Relaxed point defects in GeHg2SeTe3 (P-4)

Each is one defect in a periodic cell, named by the atoms that it adds and removes. Nearby atoms may have rearranged, and its site needn't be the most stable one. Unless it was free, the lattice is the bulk crystal's, which may come from another functional.

One interstitial Cu atom (CuGe4Hg8Se4Te12), relaxed in r2SCAN with the lattice free:
29
Lattice="-0.0112 -8.7268 -0.0098 8.7463 8.738 0.0002 0.0084 17.468 12.0325" pbc="T T T"
Ge 0.033 -0.135 0.047
Ge 4.357 4.313 0.038
Se 2.053 -0.168 1.461
Se 6.868 8.828 1.515
Te 6.392 3.97 1.643
Te 2.233 4.438 1.588
Hg 6.57 6.507 2.784
Cu 2.149 -2.089 2.886
Hg 2.16 2.003 3.181
Te 4.214 6.58 4.449
Te 4.659 10.653 4.431
Te 8.421 11 4.391
Te 0.143 6.471 4.472
Ge 0.039 4.307 6.024
Ge 4.327 8.655 6.1
Hg 4.403 12.94 6.163
Hg 8.687 17.52 6.182
Te 2.3 8.977 7.745
Te 2.038 12.779 7.742
Te 6.779 13.267 7.721
Te 6.367 17.08 7.758
Hg 2.142 15.247 9.142
Hg 6.607 19.541 9.141
Te 4.064 11.022 10.443
Te 4.674 15.073 10.444
Se 0.149 10.531 10.602
Se 8.601 15.429 10.611
Hg 8.652 21.702 11.924
Hg 4.553 17.434 12.003
